Relaxed structures from a DFT study of Ge on Si's site next to interstitial H in Si (Fd-3m)

They can include metastable forms and reference structures, such as a clean host or a free molecule. Learned potentials proposed many of the starting structures, and made any amorphous part.

A periodic cell (GeHSi215, net moment 1 μB), relaxed in HSE06:
217
Lattice="16.3327 0 0 0 0 16.3327 0 -16.3327 0" pbc="T T T"
Si 11.57 -15.652 0.679
Si 0.685 -15.648 0.686
Si 6.14 -15.646 0.696
Si 3.408 -12.924 0.69
Si 8.852 -12.927 0.682
Si 14.294 -12.927 0.683
Si 0.686 -10.193 0.696
Si 6.127 -10.206 0.683
Si 11.571 -10.207 0.681
Si 3.405 -7.481 0.682
Si 8.848 -7.485 0.681
Si 14.291 -7.487 0.68
Si 0.681 -4.762 0.679
Si 6.126 -4.761 0.681
Si 11.568 -4.765 0.676
Si 3.406 -2.039 0.683
Si 8.846 -2.042 0.68
Si 14.291 -2.042 0.68
Si 4.768 -14.288 2.048
Si 10.209 -14.291 2.041
Si 15.653 -14.289 2.044
Si 2.044 -11.565 2.048
Si 7.487 -11.568 2.043
Si 12.93 -11.569 2.042
Si 4.765 -8.845 2.043
Si 10.208 -8.847 2.041
Si 15.651 -8.844 2.044
Si 2.042 -6.123 2.041
Si 7.485 -6.125 2.041
Si 12.927 -6.127 2.037
Si 4.763 -3.403 2.042
Si 10.206 -3.405 2.037
Si 15.652 -3.404 2.04
Si 2.044 -0.68 2.044
Si 7.489 -0.682 2.044
Si 12.929 -0.681 2.04
Si 3.404 -15.651 3.404
Si 8.84 -15.651 3.396
Si 14.289 -15.652 3.4
Si 0.681 -12.929 3.404
Si 6.127 -12.927 3.407
Si 11.57 -12.93 3.402
Si 3.406 -10.206 3.407
Si 8.848 -10.208 3.403
Si 14.291 -10.208 3.401
Si 0.682 -7.493 3.396
Si 6.125 -7.485 3.403
Si 11.568 -7.487 3.402
Si 3.403 -4.763 3.402
Si 8.846 -4.764 3.402
Si 14.289 -4.768 3.396
Si 0.681 -2.043 3.4
Si 6.125 -2.042 3.401
Si 11.565 -2.044 3.396
Si 15.646 -6.145 4.743
Si 10.187 -0.686 4.743
Si 2.042 -14.291 4.765
Si 7.486 -14.291 4.765
Si 12.927 -14.293 4.761
Si 4.765 -11.568 4.768
Si 10.207 -11.572 4.763
Si 15.652 -11.567 4.762
Si 12.927 -8.851 4.762
Si 2.042 -8.847 4.765
Si 7.485 -8.847 4.764
Si 4.761 -6.125 4.763
Si 10.207 -6.126 4.762
Si 2.04 -3.406 4.761
Si 7.482 -3.405 4.762
Si 12.926 -3.407 4.755
Si 4.765 -0.681 4.762
Si 15.648 -0.685 4.758
Si 0.677 -15.656 6.118
Si 6.124 -15.652 6.126
Si 11.535 -15.654 6.091
Si 3.402 -12.931 6.128
Si 8.846 -12.93 6.125
Si 14.29 -12.928 6.121
Si 0.681 -10.209 6.126
Si 6.126 -10.207 6.127
Si 11.568 -10.212 6.123
Si 3.403 -7.487 6.125
Si 8.846 -7.487 6.124
Si 14.289 -7.492 6.12
Si 0.678 -4.797 6.091
Si 6.121 -4.765 6.123
Si 11.567 -4.765 6.123
Si 3.405 -2.043 6.121
Si 8.841 -2.044 6.12
Si 14.286 -2.047 6.114
Si 15.643 -3.45 7.439
Si 12.883 -0.69 7.439
Si 4.764 -14.29 7.489
Si 10.205 -14.293 7.482
Si 15.659 -14.285 7.477
Si 2.043 -11.569 7.489
Si 7.486 -11.569 7.485
Si 12.931 -11.571 7.486
Si 10.206 -8.851 7.483
Si 4.763 -8.847 7.485
Si 15.652 -8.848 7.485
Si 2.04 -6.127 7.482
Si 7.482 -6.127 7.483
Si 12.926 -6.133 7.482
Si 4.762 -3.402 7.486
Si 10.2 -3.407 7.482
Si 2.047 -0.673 7.477
Si 7.485 -0.681 7.485
Si 8.845 -15.652 8.845
Si 14.199 -15.613 8.755
Si 6.127 -12.927 8.849
Si 11.565 -12.928 8.846
Si 3.406 -10.206 8.849
Si 8.846 -10.208 8.846
Si 14.291 -10.208 8.846
Si 0.681 -7.488 8.845
Si 6.125 -7.487 8.846
Si 11.565 -7.492 8.844
Si 3.405 -4.768 8.846
Si 8.841 -4.768 8.844
Si 14.286 -4.774 8.842
Si 0.719 -2.134 8.755
Si 6.125 -2.042 8.846
Si 11.559 -2.047 8.842
Si 3.406 -15.654 8.853
Si 0.679 -12.927 8.853
Ge 15.353 -0.98 9.909
Si 7.488 -14.289 10.208
Si 12.921 -14.285 10.215
Si 2.11 -14.223 10.206
Si 10.206 -11.567 10.208
Si 15.655 -11.562 10.211
Si 4.791 -11.542 10.21
Si 2.044 -8.845 10.208
Si 7.489 -8.844 10.207
Si 12.929 -8.848 10.207
Si 4.765 -6.126 10.208
Si 10.188 -6.145 10.202
Si 15.648 -6.131 10.204
Si 2.048 -3.411 10.215
Si 7.485 -3.404 10.207
Si 12.883 -3.45 10.198
Si 4.771 -0.678 10.211
Si 10.202 -0.685 10.204
H 0.016 -16.317 10.905
Si 11.563 -15.655 11.565
Si 6.13 -15.648 11.573
Si 3.445 -12.888 11.581
Si 8.848 -12.929 11.57
Si 14.297 -12.927 11.567
Si 0.685 -10.203 11.573
Si 6.14 -10.193 11.575
Si 11.57 -10.209 11.569
Si 3.404 -7.484 11.57
Si 8.84 -7.493 11.57
Si 14.289 -7.488 11.569
Si 0.677 -4.77 11.565
Si 6.124 -4.763 11.569
Si 11.535 -4.797 11.567
Si 14.199 -2.134 11.608
Si 3.406 -2.035 11.567
Si 8.845 -2.043 11.569
Si 0.925 -15.408 11.813
Si 4.777 -14.284 12.937
Si 10.209 -14.291 12.93
Si 2.049 -11.556 12.937
Si 7.492 -11.565 12.933
Si 12.933 -11.569 12.931
Si 4.768 -8.84 12.933
Si 10.209 -8.847 12.93
Si 15.653 -8.845 12.932
Si 2.042 -6.124 12.93
Si 7.486 -6.123 12.93
Si 12.927 -6.127 12.928
Si 4.764 -3.399 12.931
Si 10.205 -3.406 12.928
Si 15.659 -3.411 12.936
Si 7.488 -0.68 12.932
Si 12.921 -0.673 12.936
Si 15.65 -14.223 12.998
Si 2.11 -0.683 12.998
Si 8.848 -15.651 14.292
Si 14.297 -15.654 14.294
Si 3.445 -15.64 14.333
Si 0.693 -12.888 14.333
Si 6.135 -12.924 14.297
Si 11.573 -12.931 14.29
Si 3.408 -10.198 14.297
Si 8.852 -10.206 14.294
Si 14.294 -10.206 14.294
Si 0.681 -7.484 14.292
Si 6.127 -7.481 14.294
Si 11.57 -7.487 14.291
Si 3.402 -4.76 14.29
Si 8.846 -4.763 14.291
Si 14.29 -4.768 14.293
Si 0.679 -2.035 14.294
Si 6.127 -2.039 14.294
Si 11.565 -2.043 14.293
Si 10.207 -6.125 15.649
Si 2.049 -14.284 15.665
Si 7.492 -14.288 15.656
Si 12.933 -14.29 15.652
Si 4.767 -11.566 15.655
Si 10.212 -11.568 15.653
Si 15.655 -11.542 15.679
Si 2.044 -8.84 15.656
Si 7.487 -8.845 15.653
Si 12.93 -8.847 15.652
Si 4.765 -6.12 15.653
Si 15.652 -6.126 15.654
Si 2.043 -3.399 15.652
Si 7.486 -3.403 15.652
Si 12.931 -3.402 15.65
Si 4.791 -0.678 15.679
Si 10.206 -0.681 15.654
Si 15.655 -0.678 15.659

A periodic cell (GeHSi215, charge -1), relaxed in HSE06:
217
Lattice="16.3327 0 0 0 0 16.3327 0 -16.3327 0" pbc="T T T"
Si 0.684 -15.654 0.682
Si 6.132 -15.667 0.695
Si 11.56 -15.655 0.684
Si 3.402 -12.925 0.679
Si 8.844 -12.939 0.684
Si 14.289 -12.932 0.681
Si 0.679 -10.208 0.68
Si 6.125 -10.208 0.68
Si 11.567 -10.211 0.681
Si 3.398 -7.485 0.682
Si 8.846 -7.482 0.682
Si 14.291 -7.488 0.68
Si 0.681 -4.769 0.682
Si 6.132 -4.769 0.655
Si 11.575 -4.764 0.679
Si 3.397 -2.035 0.655
Si 8.832 -2.035 0.695
Si 14.291 -2.042 0.68
Si 4.767 -14.287 2.027
Si 15.653 -14.292 2.041
Si 2.04 -11.567 2.041
Si 7.486 -11.571 2.042
Si 12.927 -11.572 2.043
Si 15.646 -8.853 2.042
Si 4.764 -8.845 2.04
Si 10.208 -8.847 2.041
Si 7.485 -6.119 2.042
Si 12.932 -6.126 2.041
Si 4.727 -3.44 1.977
Si 10.213 -3.4 2.027
Si 15.654 -3.402 2.04
Si 2.047 -0.681 2.042
Si 12.929 -0.681 2.042
Si 10.198 -14.301 2.053
Si 2.033 -6.134 2.05
Ge 7.368 -0.799 2.16
Si 8.832 -15.667 3.396
Si 14.291 -15.652 3.403
Si 3.397 -15.626 3.396
Si 0.675 -12.925 3.404
Si 6.126 -12.934 3.402
Si 11.566 -12.934 3.4
Si 3.403 -10.207 3.402
Si 8.847 -10.208 3.403
Si 14.287 -10.212 3.402
Si 0.672 -7.495 3.399
Si 6.124 -7.485 3.403
Si 11.575 -7.492 3.404
Si 3.402 -4.765 3.392
Si 8.873 -4.769 3.396
Si 14.293 -4.763 3.402
Si 0.681 -2.042 3.403
Si 11.565 -2.041 3.402
Si 5.873 -2.293 3.654
H 4.915 -3.252 4.613
Si 2.033 -14.284 4.763
Si 7.5 -14.287 4.761
Si 12.932 -14.288 4.764
Si 4.765 -11.57 4.762
Si 10.212 -11.567 4.764
Si 15.65 -11.565 4.765
Si 2.043 -8.844 4.763
Si 7.488 -8.845 4.763
Si 12.934 -8.849 4.765
Si 4.77 -6.114 4.758
Si 10.215 -6.134 4.763
Si 15.655 -6.124 4.763
Si 2.052 -3.396 4.758
Si 7.55 -3.44 4.801
Si 12.93 -3.401 4.762
Si 10.213 -0.666 4.761
Si 15.654 -0.679 4.763
Si 4.727 -0.616 4.801
Si 0.681 -15.653 6.13
Si 11.575 -15.65 6.125
Si 6.132 -15.626 6.13
Si 3.403 -12.93 6.125
Si 8.849 -12.925 6.125
Si 14.292 -12.928 6.125
Si 0.683 -10.206 6.124
Si 6.125 -10.207 6.124
Si 11.571 -10.207 6.125
Si 3.411 -7.481 6.117
Si 8.846 -7.485 6.13
Si 14.293 -7.484 6.124
Si 0.686 -4.756 6.117
Si 6.135 -4.765 6.126
Si 11.57 -4.764 6.125
Si 3.402 -2.031 6.126
Si 8.873 -2.035 6.13
Si 14.293 -2.041 6.124
Si 4.764 -14.284 7.495
Si 10.209 -14.29 7.485
Si 15.651 -14.291 7.485
Si 2.042 -11.569 7.486
Si 7.486 -11.567 7.487
Si 12.931 -11.569 7.487
Si 4.764 -8.844 7.485
Si 10.209 -8.848 7.485
Si 15.655 -8.845 7.485
Si 2.048 -6.119 7.48
Si 7.478 -6.134 7.495
Si 12.931 -6.125 7.486
Si 4.77 -3.396 7.475
Si 10.215 -3.402 7.495
Si 15.655 -3.402 7.485
Si 2.033 -0.689 7.495
Si 7.485 -0.681 7.48
Si 12.932 -0.68 7.487
Si 3.398 -15.653 8.846
Si 8.846 -15.654 8.843
Si 14.291 -15.652 8.849
Si 0.681 -12.931 8.847
Si 11.569 -12.93 8.848
Si 3.404 -10.206 8.845
Si 8.847 -10.208 8.849
Si 14.293 -10.207 8.846
Si 0.686 -7.481 8.842
Si 11.569 -7.486 8.847
Si 3.411 -4.756 8.842
Si 8.846 -4.769 8.846
Si 14.293 -4.763 8.845
Si 6.124 -2.042 8.846
Si 6.124 -12.925 8.853
Si 6.128 -7.495 8.856
Si 0.672 -2.038 8.856
Si 11.575 -2.043 8.853
Si 2.043 -14.291 10.209
Si 7.486 -14.292 10.208
Si 12.929 -14.292 10.209
Si 4.763 -11.565 10.21
Si 10.208 -11.571 10.209
Si 15.653 -11.569 10.208
Si 7.486 -8.853 10.214
Si 2.042 -8.845 10.206
Si 12.93 -8.847 10.208
Si 4.764 -6.124 10.205
Si 10.209 -6.124 10.209
Si 15.655 -6.124 10.206
Si 2.043 -3.402 10.205
Si 7.488 -3.402 10.206
Si 12.934 -3.403 10.21
Si 4.764 -0.679 10.206
Si 10.208 -0.68 10.208
Si 15.646 -0.681 10.214
Si 0.679 -15.652 11.569
Si 6.125 -15.652 11.569
Si 11.567 -15.653 11.572
Si 3.402 -12.928 11.568
Si 8.847 -12.932 11.572
Si 14.291 -12.93 11.57
Si 0.681 -10.207 11.568
Si 6.126 -10.212 11.573
Si 11.569 -10.209 11.57
Si 3.404 -7.484 11.567
Si 8.847 -7.488 11.569
Si 14.293 -7.485 11.568
Si 0.683 -4.763 11.567
Si 6.125 -4.763 11.568
Si 11.571 -4.764 11.568
Si 3.403 -2.041 11.568
Si 8.847 -2.042 11.569
Si 14.287 -2.041 11.573
Si 4.764 -14.288 12.928
Si 10.204 -14.295 12.936
Si 15.651 -14.292 12.932
Si 2.041 -11.569 12.93
Si 7.484 -11.572 12.933
Si 12.929 -11.57 12.931
Si 4.763 -8.849 12.926
Si 10.207 -8.848 12.932
Si 15.653 -8.847 12.93
Si 2.042 -6.125 12.93
Si 7.486 -6.126 12.928
Si 12.931 -6.125 12.93
Si 4.765 -3.401 12.931
Si 10.212 -3.403 12.928
Si 15.65 -3.403 12.926
Si 2.04 -0.68 12.928
Si 7.486 -0.681 12.932
Si 12.927 -0.682 12.933
Si 3.402 -15.65 14.286
Si 8.844 -15.655 14.3
Si 14.289 -15.653 14.293
Si 0.68 -12.931 14.292
Si 6.127 -12.934 14.295
Si 11.567 -12.932 14.293
Si 3.402 -10.207 14.289
Si 8.847 -10.211 14.293
Si 14.291 -10.209 14.291
Si 0.681 -7.486 14.292
Si 6.124 -7.492 14.286
Si 11.569 -7.487 14.292
Si 3.403 -4.764 14.291
Si 8.849 -4.764 14.286
Si 14.292 -4.764 14.289
Si 0.675 -2.043 14.286
Si 6.126 -2.041 14.295
Si 11.566 -2.039 14.295
Si 4.764 -11.567 15.649
Si 4.764 -6.134 15.645
Si 2.033 -3.402 15.645
Si 7.5 -3.4 15.648
Si 12.932 -3.403 15.649
Si 4.767 -0.666 15.648
Si 2.043 -14.29 15.651
Si 7.475 -14.301 15.662
Si 12.925 -14.295 15.656
Si 10.204 -11.574 15.656
Si 15.651 -11.571 15.653
Si 2.043 -8.848 15.652
Si 7.486 -8.847 15.653
Si 12.929 -8.848 15.653
Si 10.209 -6.123 15.651
Si 15.651 -6.124 15.652
Si 10.198 -0.692 15.662
Si 15.653 -0.68 15.653

A periodic cell (GeHSi215, charge +1), relaxed in HSE06:
217
Lattice="16.3327 0 0 0 0 16.3327 0 -16.3327 0" pbc="T T T"
Si 11.568 -15.652 0.681
Si 0.684 -15.649 0.688
Si 6.137 -15.647 0.692
Si 3.41 -12.923 0.69
Si 8.85 -12.927 0.683
Si 14.291 -12.929 0.683
Si 0.686 -10.197 0.692
Si 6.128 -10.205 0.683
Si 11.569 -10.207 0.681
Si 3.406 -7.483 0.683
Si 8.847 -7.486 0.681
Si 14.29 -7.488 0.681
Si 0.681 -4.765 0.681
Si 6.126 -4.764 0.681
Si 11.567 -4.766 0.679
Si 3.404 -2.042 0.683
Si 8.845 -2.043 0.681
Si 14.289 -2.044 0.685
Si 4.769 -14.289 2.047
Si 10.209 -14.29 2.042
Si 15.652 -14.289 2.044
Si 2.044 -11.564 2.047
Si 7.487 -11.568 2.043
Si 12.929 -11.569 2.041
Si 4.765 -8.846 2.043
Si 10.207 -8.847 2.041
Si 15.651 -8.845 2.044
Si 2.043 -6.124 2.042
Si 7.486 -6.126 2.041
Si 12.927 -6.128 2.038
Si 4.765 -3.404 2.041
Si 10.205 -3.406 2.038
Si 15.652 -3.405 2.041
Si 2.044 -0.681 2.044
Si 7.488 -0.682 2.044
Si 12.928 -0.681 2.041
Si 3.406 -15.652 3.402
Si 14.289 -15.651 3.399
Si 8.842 -15.65 3.397
Si 0.681 -12.928 3.402
Si 6.127 -12.927 3.406
Si 11.568 -12.928 3.401
Si 3.406 -10.206 3.406
Si 8.847 -10.207 3.403
Si 14.29 -10.207 3.4
Si 0.683 -7.491 3.397
Si 6.126 -7.486 3.403
Si 11.568 -7.487 3.401
Si 3.405 -4.765 3.401
Si 8.846 -4.765 3.401
Si 14.289 -4.769 3.396
Si 0.682 -2.044 3.399
Si 6.126 -2.043 3.4
Si 11.565 -2.044 3.396
Si 15.647 -6.14 4.748
Si 10.193 -0.686 4.748
Si 2.045 -14.288 4.759
Si 7.487 -14.29 4.764
Si 12.929 -14.29 4.759
Si 4.765 -11.568 4.765
Si 10.207 -11.57 4.762
Si 15.653 -11.565 4.759
Si 12.927 -8.85 4.761
Si 2.043 -8.846 4.764
Si 7.486 -8.847 4.763
Si 4.764 -6.126 4.762
Si 10.205 -6.128 4.761
Si 2.043 -3.404 4.759
Si 7.483 -3.406 4.761
Si 12.923 -3.41 4.753
Si 4.768 -0.68 4.759
Si 15.65 -0.683 4.754
Si 0.679 -15.654 6.11
Si 6.126 -15.653 6.123
Si 11.541 -15.647 6.097
Si 3.403 -12.93 6.124
Si 8.846 -12.928 6.124
Si 14.289 -12.922 6.117
Si 0.681 -10.207 6.123
Si 6.126 -10.207 6.125
Si 11.567 -10.209 6.122
Si 3.405 -7.487 6.124
Si 8.846 -7.487 6.123
Si 14.289 -7.492 6.12
Si 0.686 -4.792 6.096
Si 6.124 -4.766 6.122
Si 11.566 -4.767 6.121
Si 3.411 -2.044 6.117
Si 8.841 -2.044 6.12
Si 14.286 -2.047 6.107
Si 15.637 -3.45 7.438
Si 12.883 -0.696 7.439
Si 4.766 -14.289 7.483
Si 10.204 -14.29 7.485
Si 15.663 -14.281 7.466
Si 2.044 -11.567 7.483
Si 7.486 -11.569 7.484
Si 12.93 -11.567 7.485
Si 10.205 -8.85 7.483
Si 4.765 -8.847 7.484
Si 15.652 -8.847 7.483
Si 2.043 -6.129 7.485
Si 7.483 -6.128 7.483
Si 12.923 -6.135 7.478
Si 4.766 -3.403 7.485
Si 10.198 -3.41 7.478
Si 2.052 -0.67 7.466
Si 7.486 -0.681 7.483
Si 3.415 -15.659 8.848
Si 8.844 -15.651 8.844
Si 14.201 -15.596 8.756
Si 0.674 -12.918 8.848
Si 6.128 -12.929 8.847
Si 11.562 -12.922 8.844
Si 3.404 -10.205 8.847
Si 8.845 -10.207 8.845
Si 14.289 -10.204 8.844
Si 0.682 -7.489 8.844
Si 6.126 -7.488 8.845
Si 11.564 -7.492 8.845
Si 3.411 -4.771 8.844
Si 8.841 -4.769 8.845
Si 14.286 -4.782 8.841
Si 0.737 -2.132 8.756
Si 6.129 -2.044 8.844
Si 11.552 -2.047 8.841
Ge 15.387 -0.946 9.942
Si 7.488 -14.289 10.208
Si 12.911 -14.281 10.219
Si 2.107 -14.226 10.187
Si 10.204 -11.565 10.209
Si 15.654 -11.556 10.209
Si 4.786 -11.547 10.204
Si 2.044 -8.845 10.208
Si 7.488 -8.845 10.206
Si 12.928 -8.847 10.207
Si 4.768 -6.129 10.209
Si 10.193 -6.14 10.202
Si 15.65 -6.134 10.205
Si 12.883 -3.45 10.192
Si 2.052 -3.422 10.219
Si 7.486 -3.405 10.207
Si 4.778 -0.679 10.209
Si 10.199 -0.683 10.205
H 0.015 -16.321 10.906
Si 11.555 -15.654 11.567
Si 6.132 -15.649 11.572
Si 3.443 -12.89 11.585
Si 8.847 -12.928 11.569
Si 14.293 -12.918 11.562
Si 0.684 -10.201 11.572
Si 6.136 -10.197 11.574
Si 11.568 -10.207 11.569
Si 3.406 -7.486 11.569
Si 8.842 -7.491 11.571
Si 14.289 -7.489 11.57
Si 0.679 -4.778 11.567
Si 6.126 -4.765 11.569
Si 11.541 -4.792 11.574
Si 14.201 -2.132 11.624
Si 3.415 -2.04 11.562
Si 8.844 -2.044 11.57
Si 0.914 -15.419 11.802
Si 4.781 -14.284 12.937
Si 10.204 -14.288 12.933
Si 2.049 -11.552 12.937
Si 7.491 -11.564 12.932
Si 12.928 -11.567 12.932
Si 4.769 -8.842 12.932
Si 10.209 -8.846 12.931
Si 15.652 -8.845 12.932
Si 2.045 -6.129 12.933
Si 7.487 -6.124 12.931
Si 12.929 -6.129 12.931
Si 4.766 -3.405 12.932
Si 10.204 -3.404 12.931
Si 15.663 -3.422 12.94
Si 7.488 -0.681 12.932
Si 12.911 -0.67 12.94
Si 15.632 -14.226 12.996
Si 2.108 -0.701 12.996
Si 8.847 -15.652 14.294
Si 14.293 -15.659 14.303
Si 3.444 -15.636 14.332
Si 0.697 -12.89 14.331
Si 6.135 -12.923 14.298
Si 11.569 -12.93 14.291
Si 3.41 -10.198 14.298
Si 8.85 -10.206 14.294
Si 14.291 -10.205 14.292
Si 0.681 -7.486 14.294
Si 6.127 -7.483 14.294
Si 11.568 -7.487 14.293
Si 3.403 -4.764 14.291
Si 8.846 -4.765 14.293
Si 14.289 -4.771 14.299
Si 0.674 -2.04 14.303
Si 6.128 -2.042 14.292
Si 11.562 -2.044 14.299
Si 2.049 -14.284 15.669
Si 7.491 -14.289 15.657
Si 12.928 -14.289 15.654
Si 4.768 -11.565 15.656
Si 10.21 -11.568 15.653
Si 15.649 -11.547 15.674
Si 2.044 -8.842 15.657
Si 7.487 -8.846 15.653
Si 12.929 -8.847 15.653
Si 4.765 -6.123 15.653
Si 10.207 -6.126 15.652
Si 15.653 -6.129 15.656
Si 2.044 -3.405 15.654
Si 7.486 -3.404 15.653
Si 12.93 -3.403 15.654
Si 4.787 -0.684 15.675
Si 10.204 -0.68 15.656
Si 15.654 -0.679 15.666

A periodic cell (GeHSi215, charge -1), relaxed in HSE06:
217
Lattice="16.3327 0 0 0 0 16.3327 0 -16.3327 0" pbc="T T T"
Si 11.571 -15.652 0.681
Si 0.685 -15.648 0.688
Si 6.133 -15.648 0.688
Si 3.409 -12.924 0.69
Si 8.853 -12.927 0.683
Si 14.294 -12.925 0.686
Si 0.685 -10.2 0.688
Si 6.129 -10.204 0.684
Si 11.573 -10.205 0.683
Si 3.406 -7.48 0.683
Si 8.851 -7.483 0.683
Si 14.292 -7.486 0.685
Si 0.681 -4.762 0.681
Si 6.128 -4.76 0.683
Si 11.571 -4.762 0.678
Si 3.408 -2.039 0.686
Si 8.847 -2.041 0.685
Si 14.293 -2.04 0.682
Si 4.768 -14.289 2.048
Si 10.211 -14.291 2.043
Si 15.653 -14.289 2.048
Si 2.044 -11.565 2.048
Si 7.49 -11.567 2.045
Si 12.931 -11.566 2.044
Si 4.766 -8.844 2.045
Si 10.211 -8.844 2.044
Si 15.652 -8.849 2.039
Si 2.042 -6.122 2.043
Si 7.489 -6.122 2.044
Si 12.931 -6.122 2.042
Si 4.768 -3.402 2.044
Si 10.211 -3.403 2.042
Si 15.653 -3.402 2.045
Si 2.044 -0.68 2.048
Si 7.484 -0.681 2.039
Si 12.932 -0.68 2.045
Si 3.405 -15.65 3.408
Si 8.836 -15.651 3.391
Si 14.292 -15.651 3.407
Si 0.683 -12.928 3.408
Si 6.128 -12.927 3.408
Si 11.573 -12.929 3.403
Si 3.406 -10.205 3.408
Si 8.851 -10.206 3.406
Si 14.292 -10.204 3.403
Si 0.682 -7.498 3.391
Si 6.127 -7.483 3.406
Si 11.571 -7.482 3.406
Si 3.405 -4.76 3.403
Si 8.851 -4.762 3.406
Si 14.29 -4.764 3.404
Si 0.682 -2.041 3.407
Si 6.129 -2.041 3.403
Si 11.569 -2.043 3.404
Si 15.652 -6.15 4.738
Si 10.183 -0.682 4.738
Si 2.041 -14.292 4.77
Si 7.488 -14.291 4.766
Si 12.924 -14.292 4.763
Si 4.766 -11.567 4.768
Si 10.21 -11.57 4.765
Si 15.65 -11.565 4.762
Si 2.042 -8.845 4.766
Si 7.489 -8.844 4.766
Si 12.931 -8.846 4.766
Si 4.763 -6.123 4.765
Si 10.215 -6.118 4.77
Si 2.041 -3.409 4.763
Si 7.487 -3.403 4.766
Si 12.94 -3.393 4.768
Si 4.768 -0.683 4.762
Si 15.647 -0.686 4.765
Si 0.678 -15.655 6.127
Si 6.126 -15.652 6.127
Si 11.531 -15.657 6.086
Si 3.404 -12.929 6.13
Si 8.848 -12.929 6.128
Si 14.294 -12.928 6.12
Si 0.681 -10.207 6.127
Si 6.128 -10.205 6.128
Si 11.571 -10.21 6.126
Si 3.405 -7.485 6.128
Si 8.851 -7.482 6.127
Si 14.29 -7.485 6.125
Si 0.676 -4.802 6.086
Si 6.123 -4.762 6.126
Si 11.577 -4.756 6.132
Si 3.405 -2.039 6.12
Si 8.848 -2.043 6.125
Si 14.295 -2.038 6.142
Si 4.768 -14.288 7.49
Si 10.208 -14.292 7.48
Si 15.662 -14.273 7.484
Si 2.046 -11.565 7.49
Si 7.489 -11.566 7.486
Si 12.933 -11.572 7.488
Si 4.768 -8.844 7.486
Si 10.211 -8.846 7.486
Si 15.653 -8.844 7.487
Si 2.041 -6.125 7.48
Si 7.487 -6.122 7.486
Si 12.94 -6.121 7.495
Si 4.761 -3.4 7.488
Si 10.212 -3.393 7.495
Si 15.669 -3.434 7.454
Si 2.06 -0.671 7.484
Si 7.49 -0.68 7.487
Si 12.899 -0.664 7.454
Si 8.852 -15.651 8.847
Si 14.218 -15.584 8.773
Si 6.131 -12.925 8.849
Si 11.565 -12.928 8.849
Si 3.408 -10.202 8.849
Si 8.847 -10.204 8.847
Si 14.293 -10.206 8.848
Si 0.682 -7.481 8.847
Si 6.129 -7.486 8.847
Si 11.569 -7.485 8.846
Si 3.405 -4.768 8.849
Si 8.848 -4.764 8.846
Si 0.749 -2.115 8.773
Si 6.127 -2.04 8.848
Si 3.41 -15.645 8.856
Si 0.689 -12.923 8.856
Si 14.295 -4.746 8.851
Si 11.587 -2.038 8.851
Ge 15.03 -1.303 9.585
Si 7.492 -14.289 10.209
Si 12.928 -14.273 10.218
Si 2.09 -14.243 10.216
Si 4.782 -11.551 10.21
Si 10.206 -11.565 10.205
Si 15.656 -11.563 10.212
Si 2.044 -8.841 10.209
Si 7.484 -8.849 10.208
Si 12.932 -8.843 10.209
Si 10.183 -6.15 10.207
Si 4.768 -6.127 10.205
Si 15.647 -6.123 10.202
Si 2.061 -3.405 10.218
Si 7.49 -3.402 10.209
Si 12.899 -3.434 10.224
Si 4.77 -0.677 10.212
Si 10.21 -0.686 10.202
H 16.286 -0.048 10.841
Si 11.572 -15.655 11.566
Si 6.132 -15.648 11.573
Si 3.434 -12.899 11.578
Si 8.852 -12.928 11.571
Si 14.301 -12.923 11.576
Si 0.685 -10.201 11.573
Si 6.133 -10.2 11.573
Si 11.571 -10.207 11.569
Si 3.405 -7.481 11.571
Si 8.836 -7.498 11.57
Si 14.292 -7.481 11.57
Si 0.678 -4.761 11.566
Si 6.126 -4.762 11.569
Si 11.531 -4.802 11.564
Si 14.218 -2.115 11.637
Si 3.41 -2.032 11.576
Si 8.852 -2.041 11.57
Si 0.815 -15.518 11.703
Si 4.776 -14.284 12.937
Si 10.215 -14.292 12.929
Si 2.049 -11.557 12.937
Si 7.493 -11.565 12.932
Si 12.935 -11.565 12.934
Si 4.768 -8.84 12.932
Si 10.211 -8.845 12.93
Si 15.653 -8.841 12.932
Si 2.041 -6.118 12.929
Si 7.488 -6.122 12.93
Si 12.924 -6.125 12.929
Si 4.768 -3.398 12.934
Si 10.208 -3.409 12.929
Si 15.662 -3.405 12.948
Si 7.492 -0.68 12.932
Si 12.928 -0.671 12.948
Si 15.661 -14.243 12.978
Si 2.09 -0.672 12.978
Si 8.852 -15.65 14.293
Si 3.434 -15.643 14.322
Si 14.301 -15.645 14.298
Si 0.69 -12.899 14.322
Si 6.135 -12.924 14.297
Si 11.575 -12.929 14.292
Si 3.409 -10.198 14.297
Si 8.853 -10.205 14.294
Si 14.294 -10.202 14.296
Si 0.683 -7.481 14.293
Si 6.128 -7.48 14.294
Si 11.573 -7.485 14.293
Si 3.404 -4.759 14.292
Si 8.848 -4.76 14.293
Si 14.294 -4.768 14.293
Si 0.689 -2.032 14.298
Si 6.131 -2.039 14.296
Si 11.565 -2.039 14.293
Si 12.933 -3.4 15.649
Si 2.049 -14.284 15.664
Si 7.493 -14.289 15.656
Si 12.935 -14.288 15.656
Si 4.768 -11.565 15.656
Si 10.213 -11.567 15.654
Si 15.655 -11.552 15.67
Si 2.044 -8.84 15.656
Si 7.49 -8.844 15.654
Si 12.931 -8.844 15.655
Si 4.766 -6.12 15.654
Si 10.21 -6.123 15.651
Si 15.65 -6.127 15.656
Si 2.046 -3.398 15.656
Si 7.489 -3.402 15.655
Si 4.782 -0.678 15.67
Si 10.206 -0.683 15.656
Si 15.656 -0.677 15.658
